Relaxed structures: Pnma PtSi(011) on Fm-3m NdTe(100)

4 cells of PtSi(011) on 8 of NdTe(100), with [1-11] along [011]; the film is strained by +4.0% and −0.8% in the plane and −1.2% along its normal. The learned potential PET-MAD placed the film on the substrate, for up to three pairs of terminations. DFT then relaxed up to 6 Å on each side of the interface, with the rest of the substrate held and the rest of the film rigid, and the same atoms of each slab alone.

The interface (32 Nd, 64 Pt, 64 Si and 32 Te atoms), relaxed in r2SCAN+rVV10:
192
Lattice="-8.9645 0 0 -4.4823 -17.929 0 0 0 38.4" pbc="T T F"
Te -8.961 -13.448 7.343
Te -4.478 -13.448 7.343
Te -8.961 -8.965 7.343
Te -4.478 -8.965 7.343
Te -8.961 -4.483 7.343
Te -4.478 -4.483 7.343
Te -8.961 -0.001 7.343
Te -4.478 -0.001 7.343
Nd -11.201 -15.687 7.797
Nd -6.719 -15.687 7.797
Nd -11.201 -11.205 7.797
Nd -6.719 -11.205 7.797
Nd -6.719 -6.723 7.797
Nd -2.237 -6.723 7.797
Nd -6.719 -2.24 7.797
Nd -2.237 -2.24 7.797
Nd -8.964 -13.45 10.71
Nd -4.482 -13.45 10.71
Nd -8.964 -8.968 10.71
Nd -4.482 -8.968 10.71
Nd -8.964 -4.486 10.71
Nd -4.482 -4.486 10.71
Nd -8.964 -0.004 10.71
Nd -4.482 -0.004 10.71
Te -11.204 -15.691 10.89
Te -6.722 -15.691 10.89
Te -11.204 -11.209 10.89
Te -6.722 -11.209 10.89
Te -6.722 -6.727 10.89
Te -2.24 -6.727 10.89
Te -6.722 -2.244 10.89
Te -2.24 -2.244 10.89
Nd -11.209 -15.692 13.984
Nd -6.723 -15.695 13.979
Te -8.948 -13.461 13.983
Nd -11.175 -11.196 13.993
Nd -6.704 -11.21 14.026
Te -4.489 -8.969 14.011
Nd -6.719 -6.69 14.048
Te -4.484 -4.477 14.03
Nd -6.759 -2.259 13.976
Nd -2.271 -2.233 14.002
Te -0.017 0.001 13.994
Te -4.463 -13.449 14.064
Te -8.934 -8.949 14.067
Nd -2.269 -6.752 14.05
Te -9.02 -4.492 14.065
Te -4.509 -0.004 14.074
Te -10.656 -11.389 17.039
Te -7.186 -2.087 17.048
Te -11.235 -15.723 17.134
Te -6.716 -15.709 17.075
Te -6.413 -11.249 17.155
Te -6.745 -6.304 17.166
Te -2.482 -2.174 17.162
Te -2.265 -7.087 17.271
Nd -9.305 -4.509 17.78
Nd -9.174 -17.915 17.864
Nd -4.273 -13.472 17.929
Nd -8.501 -8.918 18.032
Nd -4.707 -17.834 18.435
Nd -8.808 -13.706 18.474
Nd -4.95 -3.884 18.552
Nd -3.855 -9.61 18.665
Si -11.692 -12.078 20.136
Si -6.029 -7.665 20.083
Si -2.703 -5.99 20.141
Si -6.032 -1.543 20.146
Si -8.224 -16.468 20.185
Si -5.011 -15.108 20.18
Si -8.402 -10.659 20.228
Si -9.287 -3.011 20.204
Pt -9.413 -5.458 20.946
Pt -11.697 -14.423 21.01
Pt -10.576 -9.929 20.991
Pt -6.107 -9.948 21.031
Pt -4.939 -5.587 20.951
Pt -7.149 -14.375 21.053
Pt -3.801 -0.967 21.055
Pt -8.179 -0.943 21.105
Pt -10.448 -17.082 21.215
Pt -6.029 -17.123 21.239
Pt -8.237 -8.13 21.191
Pt -7.079 -3.687 21.172
Pt -2.658 -3.669 21.221
Pt -9.459 -12.619 21.276
Pt -4.895 -12.604 21.273
Pt -3.755 -8.102 21.313
Si -12.699 -16.52 21.949
Si -10.441 -7.569 21.903
Si -7.192 -6.014 21.896
Si -1.564 -1.536 21.927
Si -9.445 -14.964 21.953
Si -7.138 -12.061 21.962
Si -3.858 -10.472 21.977
Si -4.844 -3.096 21.962
Si -3.607 -13.786 23.128
Si -1.353 -4.854 23.103
Si -4.718 -0.334 23.134
Si -6.829 -15.49 23.176
Si -10.223 -10.978 23.159
Si -6.965 -9.305 23.155
Si -4.611 -6.501 23.181
Si -7.919 -2.093 23.19
Pt -11.41 -17.865 23.975
Pt -6.924 -17.79 23.998
Pt -5.813 -13.362 24.003
Pt -10.309 -13.3 23.999
Pt -9.165 -8.855 23.989
Pt -4.7 -8.822 24.021
Pt -8.049 -4.366 23.987
Pt -3.529 -4.387 24.003
Pt -4.561 -15.98 24.234
Pt -9.103 -15.906 24.244
Pt -7.951 -11.483 24.235
Pt -6.874 -6.952 24.22
Pt -2.35 -7.02 24.2
Pt -5.678 -2.553 24.241
Pt -1.242 -2.478 24.229
Pt -3.511 -11.425 24.253
Si -11.299 -15.422 25.064
Si -8.057 -13.788 25.063
Si -5.712 -10.936 25.066
Si -2.437 -9.313 25.059
Si -9.079 -6.462 25.055
Si -5.794 -4.85 25.05
Si -3.441 -1.971 25.064
Si -0.203 -0.359 25.053
Si -7.719 -17.154 26.181
Si -5.39 -14.265 26.183
Si -11.08 -12.672 26.181
Si -8.751 -9.783 26.183
Si -5.477 -8.19 26.181
Si -3.149 -5.301 26.183
Si -8.839 -3.707 26.181
Si -6.51 -0.819 26.183
Pt -9.939 -16.645 27.032
Pt -5.481 -16.58 27.04
Pt -4.336 -12.162 27.032
Pt -8.842 -12.098 27.04
Pt -7.698 -7.68 27.032
Pt -3.24 -7.616 27.04
Pt -2.095 -3.198 27.032
Pt -6.601 -3.134 27.04
Pt -7.625 -14.735 27.246
Pt -10.986 -10.253 27.246
Pt -5.384 -5.77 27.246
Pt -8.745 -1.288 27.246
Pt -12.101 -14.758 27.251
Pt -6.499 -10.275 27.251
Pt -9.86 -5.793 27.251
Pt -4.258 -1.311 27.251
Si -12.208 -17.074 28.094
Si -9.835 -14.263 28.097
Si -6.605 -12.591 28.094
Si -4.232 -9.781 28.097
Si -9.967 -8.109 28.094
Si -7.593 -5.299 28.097
Si -4.364 -3.627 28.094
Si -1.991 -0.817 28.097
Si -9.581 -17.623 29.3
Si -6.341 -15.972 29.303
Si -3.978 -13.141 29.3
Si -9.702 -11.489 29.303
Si -7.34 -8.658 29.3
Si -4.099 -7.007 29.303
Si -1.737 -4.176 29.3
Si -7.461 -2.525 29.303
Pt -8.595 -15.456 30
Pt -4.046 -15.5 30.011
Pt -7.408 -11.018 30.011
Pt -2.993 -10.973 30
Pt -6.354 -6.491 30
Pt -1.805 -6.536 30.011
Pt -5.167 -2.054 30.011
Pt -0.751 -2.009 30
Pt -10.713 -13.624 30.212
Pt -6.248 -13.623 30.203
Pt -9.609 -9.14 30.203
Pt -5.11 -9.142 30.212
Pt -8.471 -4.659 30.212
Pt -4.007 -4.658 30.203
Pt -7.368 -0.176 30.203
Pt -2.869 -0.177 30.212
Si -5.109 -17.566 30.998
Si -10.79 -15.992 30.989
Si -8.47 -13.083 30.998
Si -5.187 -11.51 30.989
Si -2.868 -8.601 30.998
Si -8.549 -7.027 30.989
Si -6.229 -4.119 30.998
Si -2.946 -2.545 30.989

The strained slab of Pnma PtSi(011) alone (64 Pt and 64 Si atoms), relaxed in r2SCAN+rVV10:
128
Lattice="-8.9645 0 0 -4.4823 -17.929 0 0 0 24" pbc="T T F"
Si -8.205 -16.565 6.516
Si -4.957 -14.925 6.519
Si -11.567 -12.083 6.516
Si -8.319 -10.443 6.519
Si -5.964 -7.601 6.516
Si -2.716 -5.96 6.519
Si -9.326 -3.119 6.516
Si -6.078 -1.478 6.519
Pt -11.665 -14.408 7.456
Pt -7.15 -14.434 7.478
Pt -10.512 -9.952 7.478
Pt -6.062 -9.926 7.456
Pt -4.909 -5.47 7.478
Pt -9.424 -5.444 7.456
Pt -8.271 -0.987 7.478
Pt -3.821 -0.961 7.456
Pt -10.464 -17.107 7.642
Pt -6.05 -17.062 7.649
Pt -9.412 -12.58 7.649
Pt -4.861 -12.625 7.642
Pt -8.223 -8.142 7.642
Pt -3.809 -8.098 7.649
Pt -2.62 -3.66 7.642
Pt -7.171 -3.616 7.649
Si -12.715 -16.554 8.259
Si -9.436 -14.951 8.273
Si -7.112 -12.072 8.259
Si -3.833 -10.469 8.273
Si -10.474 -7.589 8.259
Si -7.195 -5.987 8.273
Si -4.871 -3.107 8.259
Si -1.592 -1.504 8.273
Si -6.83 -15.531 9.531
Si -3.623 -13.802 9.526
Si -10.192 -11.048 9.531
Si -6.984 -9.32 9.526
Si -4.589 -6.566 9.531
Si -1.381 -4.837 9.526
Si -7.951 -2.084 9.531
Si -4.743 -0.355 9.526
Pt -11.425 -17.875 10.392
Pt -6.965 -17.814 10.406
Pt -5.822 -13.393 10.392
Pt -10.326 -13.332 10.406
Pt -9.184 -8.91 10.392
Pt -4.723 -8.849 10.406
Pt -8.085 -4.367 10.406
Pt -3.581 -4.428 10.392
Pt -4.59 -16.018 10.561
Pt -9.136 -15.934 10.566
Pt -7.952 -11.536 10.561
Pt -3.533 -11.452 10.566
Pt -2.349 -7.053 10.561
Pt -6.895 -6.969 10.566
Pt -5.711 -2.571 10.561
Pt -1.292 -2.487 10.566
Si -11.333 -15.451 11.427
Si -8.067 -13.842 11.413
Si -5.73 -10.969 11.427
Si -2.464 -9.359 11.413
Si -9.092 -6.486 11.427
Si -5.826 -4.877 11.413
Si -3.489 -2.004 11.427
Si -0.223 -0.395 11.413
Si -7.755 -17.181 12.553
Si -5.426 -14.292 12.556
Si -11.116 -12.698 12.553
Si -8.788 -9.81 12.556
Si -5.513 -8.216 12.553
Si -3.185 -5.327 12.556
Si -8.875 -3.734 12.553
Si -6.546 -0.845 12.556
Pt -9.975 -16.671 13.404
Pt -5.517 -16.607 13.412
Pt -4.372 -12.189 13.404
Pt -8.879 -12.124 13.412
Pt -7.734 -7.707 13.404
Pt -3.276 -7.642 13.412
Pt -6.638 -3.16 13.412
Pt -2.131 -3.224 13.404
Pt -12.138 -14.784 13.623
Pt -7.661 -14.761 13.619
Pt -11.023 -10.279 13.619
Pt -6.535 -10.302 13.623
Pt -9.897 -5.82 13.623
Pt -5.42 -5.797 13.619
Pt -8.782 -1.315 13.619
Pt -4.294 -1.338 13.623
Si -12.244 -17.1 14.466
Si -9.871 -14.29 14.469
Si -6.641 -12.618 14.466
Si -4.268 -9.807 14.469
Si -10.003 -8.136 14.466
Si -7.63 -5.325 14.469
Si -4.4 -3.653 14.466
Si -2.027 -0.843 14.469
Si -9.617 -17.649 15.672
Si -6.377 -15.998 15.675
Si -4.014 -13.167 15.672
Si -9.738 -11.516 15.675
Si -7.376 -8.685 15.672
Si -4.136 -7.034 15.675
Si -1.773 -4.202 15.672
Si -7.497 -2.551 15.675
Pt -8.632 -15.482 16.372
Pt -4.083 -15.527 16.383
Pt -7.444 -11.045 16.383
Pt -3.029 -11 16.372
Pt -1.841 -6.562 16.383
Pt -6.391 -6.517 16.372
Pt -5.203 -2.08 16.383
Pt -0.788 -2.035 16.372
Pt -10.749 -13.65 16.585
Pt -6.284 -13.649 16.575
Pt -9.646 -9.167 16.575
Pt -5.146 -9.168 16.585
Pt -8.508 -4.686 16.585
Pt -4.043 -4.684 16.575
Pt -7.404 -0.202 16.575
Pt -2.905 -0.203 16.585
Si -5.145 -17.592 17.37
Si -10.826 -16.018 17.361
Si -8.507 -13.11 17.37
Si -5.223 -11.536 17.361
Si -2.904 -8.627 17.37
Si -8.585 -7.054 17.361
Si -6.266 -4.145 17.37
Si -2.982 -2.572 17.361
